Relaxed surfaces of Sr5Bi3O12 (P-1)

Miller indices refer to the conventional cell with roughly a = 6.0 Å, b = 6.1 Å, c = 8.5 Å, alpha = 89.7°, beta = 89.8°, gamma = 90.0°. A slab's termination, or an adsorbate's site, needn't be the most stable one. Unless it was free, the lattice is the bulk crystal's, which may come from another functional.

A (001) slab with Bi4O2 beyond the crystal's formula (16 Bi, 50 O and 20 Sr atoms), relaxed in r2SCAN:
86
Lattice="5.9496 0 0 0.0069 12.2382 0 0 0 33.4449" pbc="T T F"
O 5.089 4.044 7.994
Bi 0.28 0.089 8.148
Bi 0.173 5.932 8.085
Bi 3.134 3.22 8.222
Bi 2.938 9.251 8.264
O 1.945 4.911 8.744
O 1.422 7.971 8.681
O 1.799 10.946 8.744
O 1.357 1.601 8.939
O 5.245 11.864 9.858
O 5.445 6.077 9.999
O 3.696 8.953 10.148
O 3.66 2.786 10.187
Sr 0.152 3.415 10.386
Sr 2.952 0.327 10.527
Sr 2.988 6.46 10.501
Sr 0.153 9.432 10.471
O 1.967 4.767 11.901
O 1.923 10.845 11.898
O 1.337 1.943 11.983
O 1.419 8.01 11.952
Sr 0.033 0.015 12.435
Bi 2.989 3.071 12.471
Sr 0.065 6.117 12.472
Bi 3.002 9.195 12.506
O 4.759 4.092 12.701
O 4.766 10.22 12.711
O 3.987 1.277 12.808
O 4.048 7.436 12.84
O 2.405 3.382 14.477
O 2.393 9.511 14.485
Sr 5.905 2.794 14.559
Sr 3.093 5.885 14.618
Sr 5.9 8.912 14.59
Sr 3.072 12.025 14.635
O 0.671 0.354 14.749
O 0.708 6.486 14.775
O 4.866 4.467 16.142
O 4.863 10.579 16.141
O 4.285 1.272 16.241
O 4.294 7.386 16.253
Bi 0.033 0.076 16.716
Bi 3.017 3.134 16.722
Bi 0.05 6.192 16.729
Bi 3.02 9.253 16.722
O 1.748 4.996 17.204
O 1.746 11.12 17.192
O 1.167 1.801 17.303
O 1.177 7.927 17.304
O 5.362 5.913 18.696
O 5.332 12.02 18.67
Sr 2.94 0.383 18.827
Sr 2.968 6.481 18.81
Sr 0.128 3.474 18.886
Sr 0.14 9.594 18.855
O 3.629 2.886 18.968
O 3.647 8.995 18.96
O 2.046 4.991 20.637
O 1.992 11.07 20.605
O 1.274 2.176 20.744
O 1.274 8.286 20.734
Bi 3.038 9.311 20.938
Sr 0.019 0.151 20.973
Bi 3.044 3.197 20.974
Sr 0.051 6.252 21.01
O 4.066 1.501 21.544
O 4.697 4.324 21.462
O 4.117 7.661 21.547
O 4.621 10.496 21.493
Sr 3.081 5.94 22.918
Sr 3.052 12.046 22.944
Sr 5.887 9.074 22.974
Sr 5.881 2.852 23.059
O 2.373 3.482 23.258
O 2.344 9.553 23.297
O 0.588 0.191 23.446
O 0.795 6.642 23.587
O 4.676 4.667 24.506
O 4.088 1.357 24.701
O 4.241 7.56 24.701
O 4.618 10.535 24.764
Bi 2.899 3.048 25.223
Bi 3.103 9.255 25.18
Bi 5.753 6.179 25.297
Bi 5.86 0.336 25.36
O 0.944 2.223 25.451

A (001) slab with Bi4O2 beyond the crystal's formula (16 Bi, 50 O and 20 Sr atoms), relaxed in r2SCAN:
86
Lattice="6.1191 0 0 -0.0067 11.8992 0 0 0 33.3292" pbc="T T F"
O 1.012 1.988 7.944
Bi 0.394 0.051 7.957
O 0.726 8.47 8.016
Bi 0.059 5.858 8.141
Bi 2.676 8.961 8.076
Bi 3.007 3.09 8.154
O 2.267 11.021 8.466
O 4.761 4.367 8.729
O 1.8 4.748 8.718
O 5.811 0.262 9.87
O 5.893 6.511 10.039
O 2.919 2.382 10.11
O 2.859 8.31 10.056
Sr 0.266 2.929 10.286
Sr 3.429 5.83 10.439
Sr 0.281 8.835 10.487
Sr 3.381 11.869 10.52
O 4.706 9.975 11.797
O 1.876 10.492 11.835
O 4.809 3.951 11.895
O 1.951 4.605 11.919
Bi 3.077 2.968 12.409
Sr 0.017 5.856 12.439
Bi 3.058 8.911 12.411
Sr 0.007 11.815 12.411
O 4.115 1.196 12.684
O 1.315 1.901 12.659
O 4.119 7.165 12.656
O 1.298 7.867 12.763
O 3.365 3.552 14.421
O 3.376 9.512 14.407
Sr 2.806 0.059 14.541
Sr 5.885 2.839 14.486
Sr 2.789 5.998 14.514
Sr 5.881 8.791 14.576
O 0.358 5.224 14.74
O 0.363 11.174 14.703
O 4.482 1.104 16.051
O 1.296 1.638 16.115
O 4.461 7.037 16.077
O 1.272 7.595 16.189
Bi 0.073 11.871 16.646
Bi 3.132 2.935 16.665
Bi 0.066 5.897 16.683
Bi 3.129 8.884 16.665
O 4.985 10.174 17.14
O 4.968 4.232 17.215
O 1.782 4.765 17.278
O 1.797 10.732 17.252
O 5.907 0.646 18.589
O 5.895 6.595 18.626
Sr 0.38 3.03 18.843
Sr 3.458 5.811 18.788
Sr 0.376 8.978 18.753
Sr 3.469 11.771 18.815
O 2.899 2.318 18.908
O 2.882 8.257 18.922
O 2.149 4.674 20.645
O 4.959 9.902 20.566
O 4.949 3.969 20.671
O 2.139 10.604 20.673
Sr 0.128 0.014 20.89
Bi 3.187 2.902 20.92
Sr 0.131 5.953 20.918
Bi 3.199 8.858 20.918
O 4.313 1.264 21.41
O 1.456 1.919 21.435
O 4.381 7.277 21.494
O 1.552 7.793 21.533
Sr 2.877 5.9 22.809
Sr 5.976 8.934 22.842
Sr 2.836 0.04 22.89
Sr 5.998 2.941 23.043
O 3.346 3.488 23.219
O 3.399 9.459 23.274
O 0.365 11.258 23.29
O 0.453 5.607 23.459
O 4.465 1.121 24.611
O 1.504 1.502 24.6
O 3.99 6.748 24.863
Bi 0.086 0.011 25.188
Bi 3.258 2.78 25.175
Bi 3.582 8.808 25.254
O 5.532 9.299 25.313
O 5.253 3.881 25.385
Bi 5.87 5.818 25.372

A (001) slab with Bi4O4 beyond the crystal's formula (10 Bi, 28 O and 10 Sr atoms), relaxed in r2SCAN:
48
Lattice="6.1191 0 0 -0.0067 11.8992 0 0 0 24.9559" pbc="T T F"
O 1.393 7.659 7.961
Bi 0.025 5.988 8.211
Bi 6.111 11.77 8.234
Bi 3.046 8.941 8.349
Bi 3.242 2.996 8.377
O 1.709 4.332 8.572
O 4.513 7.417 8.686
O 4.711 10.395 8.933
O 4.657 4.339 8.989
O 1.569 10.78 9.096
O 5.697 0.972 9.896
O 0.374 6.146 10.23
O 2.823 2.321 10.304
Sr 3.035 6.019 10.293
Sr 0.072 8.674 10.308
O 2.629 8.596 10.377
Sr 0.334 3.274 10.502
Sr 3.348 11.766 10.636
O 4.84 9.937 12.015
O 2.055 4.674 12.151
O 4.885 3.922 12.265
Sr 0.091 11.893 12.287
O 4.103 7.107 12.415
Bi 3.107 2.948 12.478
Bi 3.104 8.898 12.478
O 2.105 10.689 12.541
O 1.33 1.975 12.691
Sr -0.002 5.902 12.669
O 4.16 1.222 12.805
O 1.368 7.858 12.941
Sr 2.86 6.029 14.32
Sr 5.881 2.622 14.454
Sr 0.017 9.122 14.648
O 3.579 9.2 14.579
O 3.392 3.576 14.652
O 5.834 11.649 14.726
Sr 3.173 11.777 14.663
O 0.518 4.924 15.06
O 4.639 7.016 15.859
O 1.558 1.558 15.967
O 1.497 7.401 16.023
O 1.695 10.378 16.27
O 4.506 1.564 16.384
Bi 2.973 2.901 16.579
Bi 3.162 8.854 16.607
Bi 0.097 6.025 16.721
Bi 0.064 11.808 16.745
O 4.815 10.137 16.995

A (001) slab (6 Bi, 24 O and 10 Sr atoms), relaxed in r2SCAN with the first 17 atoms held:
40
Lattice="5.9496 0 0 0.0035 6.1191 0 0 0 30.7468" pbc="T T F"
O 3.612 2.846 11.999
Sr 2.929 0.334 12.05
Sr 0.113 3.411 12.066
O 1.291 2.037 13.74
O 1.991 4.856 13.697
Sr 0.027 0.05 14.127
Bi 3.003 3.109 14.127
O 4.715 4.181 14.515
O 4.015 1.362 14.558
Sr 5.894 2.807 16.189
Sr 3.077 5.885 16.204
O 2.395 3.372 16.256
O 0.657 0.323 16.44
O 4.749 4.463 17.838
O 4.286 1.359 17.896
Bi 0.04 0.074 18.372
Bi 3.017 3.134 18.372
O 2.45 3.367 7.718
O 0.544 0.311 7.797
Sr 2.881 5.785 7.945
Sr 0.141 2.763 7.954
O 4.792 4.431 9.245
O 4.215 1.265 9.309
Bi 5.932 0.042 9.804
Bi 3.013 3.087 9.814
O 1.085 1.883 10.232
O 1.779 5.046 10.204
O 5.357 5.894 11.762
O 1.3 1.891 18.787
O 1.823 4.895 18.817
O 3.668 2.888 20.346
O 5.514 6.022 20.336
Sr 0.154 3.477 20.615
Sr 3.011 0.27 20.723
O 1.467 1.919 22.008
O 1.794 4.742 22.143
Bi 3.074 3.158 22.405
O 4.651 4.402 22.566
Sr 0.07 0.188 22.902
O 4.057 1.479 22.927

A (100) slab (6 Bi, 24 O and 10 Sr atoms), relaxed in r2SCAN with the first 16 atoms held:
40
Lattice="6.1191 0 0 0.0495 8.4891 0 0 0 26.8603" pbc="T T F"
O 5.898 6.193 11.323
Sr 0.003 0.019 11.946
Sr 2.761 2.08 11.856
Bi 0.028 4.263 11.946
Sr 3.415 6.446 12.037
O 0.277 2.333 12.569
O 1.759 4.801 13.188
O 2.041 8.124 13.211
O 4.864 4.744 13.65
O 4.861 8.083 13.909
O 3.327 2.154 14.306
Bi 3.065 0.028 14.921
Bi 3.089 4.273 14.921
Sr 0.339 6.44 14.855
Sr 5.84 2.105 14.987
O 2.852 6.391 15.537
O 5.402 4.305 8.15
O 5.168 8.392 8.158
O 2.967 2.025 8.485
Sr 0.35 2.129 8.65
Bi 3.502 4.191 8.923
Sr 0.382 6.375 8.951
Bi 3.313 0.024 9.067
O 3.005 6.414 9.233
O 1.349 0.157 9.8
O 1.297 3.795 10.368
O 4.01 0.242 10.938
O 4.263 3.839 10.896
O 1.287 0.364 15.95
O 1.157 3.935 15.888
O 4.439 3.869 16.515
O 4.288 0.405 16.578
O 5.846 6.208 17.695
Bi 0.278 4.249 17.763
Sr 3.325 6.536 17.96
Sr 0.263 0.103 18.13
Sr 3.277 2.11 18.122
O 5.773 2.478 18.516
O 2.099 4.4 18.605
O 2.454 0.021 18.91

A (110) slab (9 Bi, 36 O and 15 Sr atoms), relaxed in r2SCAN:
60
Lattice="8.4892 0 0 -0.017 8.5323 0 0 0 28.2778" pbc="T T F"
O 7.806 8.174 7.862
O 4.618 8.265 7.984
Sr 6.264 1.581 8.173
Sr 6.182 6.48 8.262
O 6.039 4.026 8.761
O 8.455 1.86 9.559
Sr 0.038 4.143 9.737
O 3.901 1.996 9.787
O 2.071 7.825 9.759
Bi 0.005 8.351 9.782
Bi 4.283 4.088 10.041
Bi 4.095 8.398 9.953
O 7.946 6.378 10.154
O 6.19 0.229 10.299
O 4.608 6.268 10.302
O 2.292 4.32 10.523
Sr 1.924 2.052 11.728
O 0.292 0.148 11.811
O 5.011 3.83 11.946
Sr 2.098 6.415 11.908
O 3.625 0.102 12.051
O 8.156 3.711 12.088
Sr 6.542 1.75 12.249
Sr 6.496 6.026 12.178
O 6.206 8.045 13.537
O 2.104 3.388 13.83
O 0.507 6.002 13.755
O 3.806 6.234 13.842
Bi 0.046 4.026 14.139
Bi 4.291 4.026 14.139
Sr 0.037 8.293 14.139
Bi 4.282 8.293 14.139
O 4.775 1.819 14.435
O 6.477 4.665 14.448
O 8.074 2.051 14.523
O 2.375 0.008 14.741
Sr 2.039 6.303 16.029
Sr 2.085 2.027 16.1
O 0.425 4.342 16.19
O 4.956 7.95 16.226
O 3.57 4.223 16.332
Sr 6.483 1.638 16.37
O 8.289 7.905 16.467
Sr 6.657 6.001 16.55
O 6.289 3.732 17.755
O 3.973 1.785 17.975
O 2.391 7.824 17.979
O 0.635 1.675 18.124
Bi 4.298 3.965 18.237
Bi 4.469 8.188 18.325
O 6.51 0.228 18.519
Sr 0.054 3.909 18.54
O 4.68 6.057 18.491
Bi 0.07 8.234 18.496
O 0.127 6.193 18.719
O 2.542 4.027 19.517
Sr 2.399 1.573 20.016
Sr 2.317 6.472 20.105
O 3.946 8.321 20.294
O 0.758 8.411 20.416

A (-113) slab (15 Bi, 60 O and 25 Sr atoms), relaxed in r2SCAN with the first 40 atoms held:
100
Lattice="8.5371 0 0 3.9632 15.3408 0 0 0 28.4942" pbc="T T F"
Bi 4.296 2.342 11.957
Bi 8.564 2.342 11.957
O 4.63 9.932 12.42
O 6.456 2.309 12.575
O 3.567 6.739 12.559
O 8.832 4.369 12.732
Sr 5.882 14.831 12.683
Sr 10.273 14.922 12.725
O 8.707 7.575 12.893
Bi 4.083 11.789 13.137
Sr 8.352 11.789 13.137
O 6.045 12.403 13.079
O 10.658 11.175 13.194
O 4.033 0.662 13.381
O 3.908 3.868 13.541
Sr 6.43 8.655 13.548
Sr 2.284 8.747 13.591
O 0.636 1.497 13.715
O 6.284 5.927 13.698
O 3.536 13.646 13.854
Bi 4.176 5.894 14.317
Bi 8.444 5.894 14.317
O 8.778 13.484 14.779
O 2.068 5.861 14.935
O 7.716 10.291 14.918
Sr 6.068 3.042 15.042
Sr 1.921 3.134 15.085
O 4.443 7.921 15.092
O 4.319 11.127 15.252
O 6.231 0.614 15.439
Sr 0 0 15.496
Bi 4.269 0 15.496
O 6.27 14.727 15.554
O 8.181 4.214 15.741
O 8.057 7.42 15.901
Sr 10.579 12.207 15.908
Sr 6.433 12.299 15.951
O 4.785 5.049 16.075
O 10.432 9.48 16.058
O 3.722 1.857 16.214
O 4.572 2.785 7.684
O 8.214 15.329 8
Sr 8.635 4.776 8.336
O 0.237 0.71 8.382
Bi 4.331 4.549 8.6
O 6.329 4.986 8.585
Sr 6.349 1.421 8.653
O 2.284 4.03 8.743
Sr 2.546 1.57 8.826
O 8.145 12.132 9.038
O 3.737 6.358 9.246
O 10.502 14.16 9.332
Bi 8.362 14.086 9.548
Bi 4.069 14.389 9.602
O 8.869 6.339 10.098
O 8.012 3.187 10.177
O 6.279 14.261 10.197
Sr 10.159 11.449 10.396
O 4.717 0.954 10.516
Sr 6.269 11.653 10.547
Sr 4.189 8.157 10.632
O 4.566 3.995 10.7
O 10.418 8.941 10.69
Bi 8.521 8.188 10.913
O 6.518 7.76 10.99
O 3.897 12.38 11.005
Sr 2.24 5.066 11.162
Sr 6.699 5.211 11.179
O 8.366 0.263 11.335
O 2.214 2.345 11.405
O 7.992 10.138 11.396
O 8.771 13.392 11.461
Bi 4.01 9.413 16.628
Bi 8.322 9.483 16.691
O 6.15 9.385 17.232
O 3.587 13.764 17.201
O 8.921 1.693 17.31
Sr 6.12 6.794 17.298
Sr 10.1 6.662 17.437
O 8.518 11.522 17.401
O 8.405 14.802 17.571
Sr 4.125 3.496 17.842
Bi 8.333 3.645 17.757
O 1.838 4.143 17.803
O 6.426 2.831 18.019
O 3.798 7.842 17.962
O 3.53 10.868 17.981
Sr 5.975 15.325 18.09
Sr 6.738 0.275 18.261
O 8.855 8.628 18.448
O 7.87 5.483 18.457
O 5.978 12.64 18.45
Bi 3.929 12.885 19.095
Bi 8.217 12.844 19.193
O 10.368 12.878 19.281
Sr 5.988 10.314 19.561
Sr 10.323 10.329 19.698
O 4.19 14.813 19.695
O 8.105 11.086 20.293
O 4.074 11.442 20.538

A (120) slab (12 Bi, 48 O and 20 Sr atoms), relaxed in r2SCAN with the first 33 atoms held:
80
Lattice="8.4892 0 0 0.0017 13.3773 0 0 0 26.1111" pbc="T T F"
O 4.829 10.896 11.224
O 6.228 2.059 11.324
O 4.772 4.598 11.475
Sr 2.115 9.247 11.52
O 8.155 10.796 11.468
O 8.112 4.839 11.574
Sr 0.054 2.495 11.841
Bi 4.299 2.495 11.841
O 0.486 0.151 12.108
O 3.826 0.392 12.207
O 0.445 7.57 12.214
Sr 6.485 9.12 12.162
O 2.37 2.93 12.357
O 3.77 7.47 12.458
Sr 2.139 5.334 12.968
O 2.193 11.167 13.143
Bi 0.065 11.829 13.202
Bi 4.309 11.829 13.202
O 6.426 12.49 13.26
Sr 6.477 4.946 13.435
O 4.846 2.81 13.945
O 6.246 7.35 14.046
Sr 2.132 1.16 14.241
O 8.172 2.71 14.189
O 4.791 9.888 14.196
O 8.13 10.13 14.295
Sr 0.073 7.785 14.562
Bi 4.318 7.785 14.562
O 0.505 5.441 14.829
Sr 6.502 1.034 14.883
O 3.844 5.683 14.928
O 0.464 12.861 14.935
O 2.389 8.221 15.079
Bi 4.5 0.585 7.274
Bi 8.299 1.275 7.698
O 2.673 1.423 7.654
O 6.15 1.772 7.931
Sr 6.367 7.49 8.267
O 6.057 10.004 8.281
O 4.645 5.615 8.723
O 7.977 5.597 8.709
Sr 2.335 3.834 8.864
O 8.305 13.025 8.926
Sr 8.431 10.613 9.027
O 4.58 12.68 8.969
Bi 4.32 10.519 9.249
O 0.269 2.513 9.261
Sr 6.378 3.811 9.439
O 0.031 8.312 9.436
O 2.326 10.942 9.442
O 3.893 8.454 9.701
O 3.739 2.249 9.914
Sr 2.255 0.14 10.1
O 2.183 5.867 10.443
Bi 0.034 6.523 10.466
Bi 4.248 6.486 10.55
O 6.271 7.105 10.695
Sr 6.486 13.105 10.732
O 3.918 13.006 14.967
O 2.301 3.201 15.676
Sr 1.939 10.496 15.841
Bi 0.105 3.73 15.921
Bi 4.342 3.783 15.864
O 6.415 4.353 15.913
Sr 6.381 10.165 16.387
O 4.944 7.952 16.531
O 4.663 1.844 16.712
Sr 2.123 6.481 16.939
O 6.265 12.831 16.906
O 0.091 1.97 16.977
O 8.393 7.815 16.979
Bi 4.251 13.063 17.045
O 3.975 11.083 17.19
O 0.071 10.691 17.343
Sr 6.594 6.358 17.362
Sr 0.132 12.996 17.434
O 3.873 4.636 17.666
O 0.503 4.749 17.667
O 2.526 0.313 17.933
Sr 2.249 2.735 18.118

A (111) slab (9 Bi, 36 O and 15 Sr atoms), relaxed in r2SCAN with the first 24 atoms held:
60
Lattice="8.5323 0 0 4.1632 9.4771 0 0 0 26.9099" pbc="T T F"
O 6.711 6.287 11.522
O 8.407 0.451 11.566
Sr 4.403 5.683 11.771
Bi 8.669 5.683 11.771
O 4.768 1.438 11.977
O 10.627 5.079 12.021
O 9.282 7.702 12.491
Sr 2.584 2.809 12.89
Sr 6.754 2.768 13.008
O 6.52 9.193 13.178
O 4.16 7.469 13.375
O 4.947 4.317 13.652
O 8.245 5.152 13.713
Bi 4.411 9.473 13.682
Bi 8.678 9.473 13.682
O 9.032 2.001 13.989
O 6.672 0.277 14.187
Sr 6.438 6.702 14.356
Sr 10.608 6.66 14.475
O 3.91 1.767 14.874
O 2.564 4.391 15.344
O 8.424 8.031 15.388
Bi 4.523 3.786 15.593
Sr 8.789 3.786 15.593
O 10.89 6.812 7.527
Sr 8.608 7.569 7.776
Bi 4.347 7.674 7.833
O 6.338 6.783 7.945
O 8.867 3.44 8.444
O 0.505 0.192 8.785
Sr 2.287 4.872 9.038
Sr 6.812 4.733 9.141
O 8.384 9.361 9.35
O 6.525 1.624 9.591
O 4.521 3.89 9.744
Bi 8.689 1.957 9.832
O 9.015 6.318 9.808
O 4.034 7.082 9.819
Bi 4.446 1.829 9.974
O 2.319 2 10.434
Sr 6.209 8.603 10.631
Sr 10.701 8.58 10.565
O 8.072 3.641 11.143
O 4.799 9.019 15.721
O 6.508 3.278 15.912
O 5.067 5.892 16.191
Sr 7.015 0.916 16.862
O 10.884 7.382 16.918
Sr 2.371 0.971 17.262
Bi 8.738 7.694 17.389
O 8.637 5.658 17.536
Bi 4.49 7.567 17.502
O 9.382 2.77 17.627
O 4.225 3.273 17.562
O 6.666 7.705 17.791
O 4.837 0.111 17.93
Sr 2.352 4.709 18.11
Sr 6.284 4.86 18.151
O 4.309 9.369 18.342
O 4.315 6.097 18.893

A (010) slab (6 Bi, 24 O and 10 Sr atoms), relaxed in r2SCAN with the first 16 atoms held:
40
Lattice="5.9496 0 0 -0.0267 8.4892 0 0 0 27.2207" pbc="T T F"
O 5.322 2.278 11.832
Sr 3.024 6.378 11.796
Bi -0.01 4.209 12.092
Sr -0.023 8.453 12.092
Sr 2.906 2.04 12.388
O 0.607 6.139 12.352
O 4.236 4.677 13.379
O 3.965 8.015 13.402
O 1.234 3.665 13.819
O 1.268 0.34 14.082
Sr 5.844 6.376 14.837
O 3.589 2.076 14.901
Bi 2.967 4.191 15.151
Bi 2.953 8.436 15.151
O 2.345 6.306 15.402
Sr 0.089 2.006 15.466
O 1.067 0.102 8.088
O 0.801 4.056 8.192
O 3.381 1.995 8.785
Sr 5.928 6.298 8.797
Bi 2.692 4.145 8.985
Bi 2.787 0.019 9.13
Sr 5.821 2.033 9.185
O 2.418 6.398 9.288
O 4.651 8.142 9.874
O 4.743 4.837 10.523
O 1.821 3.797 10.931
O 2.021 0.318 10.965
O 4.89 4.436 16.16
O 4.663 8.088 16.296
O 1.815 0.332 16.842
O 1.689 3.751 16.773
Sr 2.894 6.543 18.014
Bi 5.734 4.261 18.071
Sr 2.804 2.042 18.413
O 0.122 2.291 18.407
O 0.542 6.063 18.508
Sr 5.756 8.386 18.525
O 3.904 4.351 18.883
O 3.54 8.462 19.212

A (21-1) slab (15 Bi, 60 O and 25 Sr atoms), relaxed in r2SCAN with the first 34 atoms held:
100
Lattice="10.4936 0 0 3.3165 11.5576 0 0 0 28.1412" pbc="T T F"
O 8.515 0.657 11.871
O 3.848 6.252 12.016
O 9.669 7.061 12.042
Sr 10.219 9.463 11.969
Sr 9.006 3.327 12.213
O 2.5 0.532 12.788
Bi 1.824 2.483 12.796
O 11.642 4.433 12.805
Bi 3.482 8.262 12.796
Sr 5.136 1.639 13.38
Sr 7.239 7.06 13.624
O 7.789 9.462 13.551
O 3.117 10.271 13.577
O 5.627 4.308 13.722
O 10.443 1.91 13.858
O 12.561 7.437 14.019
Bi 8.87 0.361 14.071
O 8.494 4.842 14.123
Sr 10.528 6.14 14.071
O 10.612 10.369 14.283
O 4.935 7.971 14.419
Sr 3.323 5.22 14.518
O 7.445 2.008 14.564
O 2.773 2.817 14.591
Sr 5.426 10.64 14.761
Bi 7.08 4.018 15.345
O 9.414 7.846 15.336
Bi 8.738 9.796 15.345
O 4.745 0.189 15.353
Sr 12.05 8.952 15.928
O 11.386 5.218 16.099
O 6.714 6.027 16.125
Sr 10.836 2.816 16.172
O 9.224 0.064 16.27
Bi 4.821 10.787 7.639
Sr 8.661 9.673 8.38
O 6.2 9.597 8.514
O 7.648 6.567 8.575
O 2.02 3.915 8.729
O 5.463 0.696 8.83
O 3.1 10.353 8.813
O 1.792 0.743 8.943
Sr 10.644 2.705 8.87
O 3.03 7.33 8.928
Sr 7.24 4.173 8.96
O 8.327 1.944 9.136
O 10.547 7.6 9.08
Sr 3.644 2.417 9.332
Bi 12.254 8.818 9.286
O 4.94 4.753 9.621
Sr 5.449 7.451 9.621
O 10.812 10.347 9.551
O 9.462 4.743 10.049
Bi 6.98 0.881 10.223
Bi 8.844 6.733 10.225
Sr 1.827 5.49 10.389
O 8.16 8.689 10.446
O 0.663 2.207 11.126
Sr 3.573 11.36 11.133
O 6.599 2.929 11.169
O 12.503 8.822 11.332
O 6.893 5.977 11.366
Sr 6.911 10.425 11.397
O 5.71 0.066 11.603
Bi 5.291 4.605 11.632
O 4.884 9.082 11.556
O 3.696 3.141 11.752
O 5.516 3.192 16.317
O 6.912 9.27 16.389
O 1.507 0.597 16.579
Bi 5.281 7.67 16.56
Sr 3.58 1.776 16.659
O 3.632 6.189 16.847
O 8.514 3.786 16.927
O 9.905 10.084 17.021
Sr 6.925 0.997 17.119
O 3.914 9.388 17.139
Sr 9.067 6.477 17.41
O 2.558 3.498 17.908
Bi 3.449 11.397 17.949
Bi 1.797 5.51 17.969
O 11.568 7.52 18.084
O 9.949 1.796 18.442
Sr 5.052 4.544 18.406
O 4.76 0.635 18.487
Sr 6.736 10.111 18.699
O 10.588 4.689 18.909
O 6.629 2.625 18.952
Bi 8.476 3.482 19.082
O 7.323 5.468 19.124
O 12.585 10.358 19.088
Sr 10.384 9.491 19.196
O 5.599 7.897 19.327
Sr 3.229 8.157 19.304
O 1.594 0.057 19.407
O 8.44 8.172 19.418
O 8.782 11.414 19.367
O 3.037 5.729 19.611
Sr 1.381 2.536 19.701
Bi 7.105 7.04 20.435

A (-211) slab (15 Bi, 60 O and 25 Sr atoms), relaxed in r2SCAN with the first 35 atoms held:
100
Lattice="10.4357 0 0 -3.331 11.6094 0 0 0 27.7731" pbc="T T F"
Sr 3.632 1.365 11.67
O 7.567 4.251 12.051
Bi 6.997 2.137 12.236
Bi 5.332 7.942 12.236
O 6.428 0.023 12.42
Sr -0.073 2.909 12.802
O -1.017 6.628 12.932
O 5.028 6.12 13.14
Sr -1.469 9.206 13.067
O 5.282 2.608 13.242
O 0.417 0.122 13.319
Sr 3.559 4.274 13.511
O 3.755 8.872 13.508
Bi 1.893 10.079 13.511
O 0.032 11.286 13.515
O 6.7 8.427 13.703
O 1.836 5.941 13.78
O 2.09 2.429 13.883
Sr 5.256 10.952 13.955
O 8.135 1.921 14.09
Sr 7.191 5.639 14.221
O 0.69 8.525 14.602
Bi 1.786 0.607 14.787
Bi 0.121 6.411 14.787
O -0.449 4.298 14.971
Sr 3.486 7.184 15.353
O 2.542 10.902 15.483
Sr 5.421 1.871 15.618
O -1.849 10.394 15.691
O -1.594 6.882 15.793
O 3.976 4.396 15.87
O 0.209 1.537 16.059
Bi 8.783 2.744 16.062
O 6.922 3.951 16.066
Sr 7.118 8.549 16.062
O 6.74 0.916 8.008
Sr -0.193 5.949 8.044
O 5.266 8.759 8.013
O -0.922 9.564 8.035
Sr 1.703 0.401 8.193
O 3.102 2.504 8.23
O 0.248 3.466 8.186
O 5.869 3.74 8.233
Sr 3.659 7.244 8.276
Bi 5.098 1.912 8.593
O 6.584 11.335 8.749
Sr 8.439 2.656 8.802
O 2.011 5.618 8.877
O 2.057 8.867 9.058
O 8.264 5.157 9.21
Sr 7.304 8.825 9.15
Sr 4.216 10.523 9.225
O 4.045 0.148 9.413
Bi 1.769 3.672 9.572
Bi 0.269 9.567 9.7
O -0.43 7.388 10.042
O 1.375 1.893 10.533
Sr 5.579 4.933 10.455
O 5.71 2.321 10.567
O 4.229 7.135 10.646
O -1.388 10.224 10.742
Sr 10.404 0.026 11.011
O 3.205 4.043 11.018
Bi -1.583 5.839 11.047
O 8.637 1.699 11.145
O 0.198 4.687 11.066
O 7.115 7.03 11.089
Sr 1.836 6.761 11.303
O 5.676 9.697 11.253
O 1.104 9.192 11.794
O 5.356 10.165 16.226
O 3.112 1.106 16.298
Sr 1.75 3.569 16.573
O 1.319 6.172 16.577
O 5.715 6.654 16.591
Sr 0.357 10.01 16.747
O 7.723 1.212 17.02
O 2.999 8.583 17.401
Bi 3.709 10.567 17.371
Bi 5.211 4.8 17.483
O 9.308 3.597 17.901
O 4.974 2.829 18.034
Sr 8.645 6.014 18.064
Sr 10.189 0.084 18.16
O 2.07 11.459 18.175
O -0.124 8.198 18.361
O 3.678 5.802 18.534
Bi 1.692 6.881 18.562
Sr 3.453 1.167 18.745
O 7.486 8.285 18.68
O 1.519 2.483 18.77
Sr 5.145 7.837 18.875
O -1.32 10.837 18.869
O 6.622 5.006 18.972
O 4.898 10.297 18.995
Sr 7.139 2.439 19.073
O 0.307 5.464 19.371
Bi 0.026 3.293 19.846
Bi -1.395 9.033 19.785
O 9.253 1.597 19.928
